Relaxed surfaces of Zr3SiO (Cmcm)

Miller indices refer to the conventional cell with roughly a = 3.5 Å, b = 11.1 Å, c = 8.5 Å. A slab's termination, or an adsorbate's site, needn't be the most stable one. Unless it was free, the lattice is the bulk crystal's, which may come from another functional.

A (010) slab (8 O, 8 Si and 24 Zr atoms), relaxed in r2SCAN:
40
Lattice="7.0154 0 0 0 8.4977 0 0 0 26.071" pbc="T T F"
O 0 4.32 7.758
O 0 8.426 7.758
Zr 0 6.373 8.198
Zr 3.508 6.373 8.452
Zr 1.639 0.397 8.989
Zr 5.376 0.397 8.989
Zr 1.639 3.852 8.989
Zr 5.376 3.852 8.989
Si 3.508 2.124 10.257
Si 1.699 6.373 10.31
Si 5.316 6.373 10.31
Si 0 2.124 10.387
Zr 3.508 4.716 11.507
Zr 3.508 8.031 11.507
Zr 0 4.67 11.552
Zr 0 8.076 11.552
Zr 1.769 2.124 12.394
Zr 5.247 2.124 12.394
O 1.801 0 13.036
O 5.214 0 13.036
O 1.801 4.249 13.036
O 5.214 4.249 13.036
Zr 1.769 6.373 13.678
Zr 5.247 6.373 13.678
Zr 0 0.421 14.519
Zr 0 3.827 14.519
Zr 3.508 0.467 14.564
Zr 3.508 3.782 14.564
Si 0 6.373 15.684
Si 1.699 2.124 15.761
Si 5.316 2.124 15.761
Si 3.508 6.373 15.814
Zr 1.639 4.645 17.082
Zr 5.376 4.645 17.082
Zr 1.639 8.101 17.082
Zr 5.376 8.101 17.082
Zr 3.508 2.124 17.619
Zr 0 2.124 17.873
O 0 0.072 18.313
O 0 4.177 18.313

A (010) slab with H added as an adsorbate (1 H, 8 O, 8 Si and 24 Zr atoms), relaxed in r2SCAN with the first 28 atoms held:
41
Lattice="7.0154 0 0 0 8.4977 0 0 0 26.071" pbc="T T F"
O 0 4.32 6.508
O 0 8.426 6.508
Zr 0 6.373 6.948
Zr 3.508 6.373 7.202
Zr 1.639 0.397 7.739
Zr 5.376 0.397 7.739
Zr 1.639 3.852 7.739
Zr 5.376 3.852 7.739
Si 3.508 2.124 9.007
Si 0 2.124 9.137
Si 1.699 6.373 9.06
Si 5.316 6.373 9.06
Zr 0 4.67 10.302
Zr 3.508 4.716 10.257
Zr 3.508 8.031 10.257
Zr 0 8.076 10.302
Zr 1.769 2.124 11.144
Zr 5.247 2.124 11.144
O 1.801 0 11.786
O 5.214 0 11.786
O 1.801 4.249 11.786
O 5.214 4.249 11.786
Zr 1.769 6.373 12.428
Zr 5.247 6.373 12.428
Zr 0 0.421 13.269
Zr 3.508 0.467 13.314
Zr 0 3.827 13.269
Zr 3.508 3.782 13.314
Si 0 6.37 14.438
Si 1.698 2.126 14.504
Si 5.318 2.126 14.504
Si 3.508 6.387 14.55
Zr 1.672 4.649 15.846
Zr 5.343 4.649 15.846
Zr 1.634 8.104 15.844
Zr 5.381 8.104 15.844
Zr 3.508 2.134 16.347
Zr 0 2.139 16.611
H 3.508 4.153 16.958
O 0 0.09 17.069
O 0 4.173 17.076

A (010) slab with H added as an adsorbate (1 H, 8 O, 8 Si and 24 Zr atoms), relaxed in r2SCAN with the first 28 atoms held:
41
Lattice="7.0154 0 0 0 8.4977 0 0 0 26.071" pbc="T T F"
O 0 4.32 6.508
O 0 8.426 6.508
Zr 0 6.373 6.948
Zr 3.508 6.373 7.202
Zr 1.639 0.397 7.739
Zr 5.376 0.397 7.739
Zr 1.639 3.852 7.739
Zr 5.376 3.852 7.739
Si 3.508 2.124 9.007
Si 0 2.124 9.137
Si 1.699 6.373 9.06
Si 5.316 6.373 9.06
Zr 0 4.67 10.302
Zr 3.508 4.716 10.257
Zr 3.508 8.031 10.257
Zr 0 8.076 10.302
Zr 1.769 2.124 11.144
Zr 5.247 2.124 11.144
O 1.801 0 11.786
O 5.214 0 11.786
O 1.801 4.249 11.786
O 5.214 4.249 11.786
Zr 1.769 6.373 12.428
Zr 5.247 6.373 12.428
Zr 0 0.421 13.269
Zr 3.508 0.467 13.314
Zr 0 3.827 13.269
Zr 3.508 3.782 13.314
Si 7.015 6.359 14.422
Si 1.699 2.129 14.488
Si 5.32 2.128 14.524
Si 3.498 6.364 14.572
Zr 1.639 4.643 15.828
Zr 5.389 4.647 15.85
Zr 1.638 8.11 15.848
Zr 5.363 8.091 15.802
Zr 3.485 2.113 16.387
Zr 0.056 2.088 16.618
O 6.928 0.017 17.042
O 0.009 4.155 17.06
H 1.983 1.188 17.342
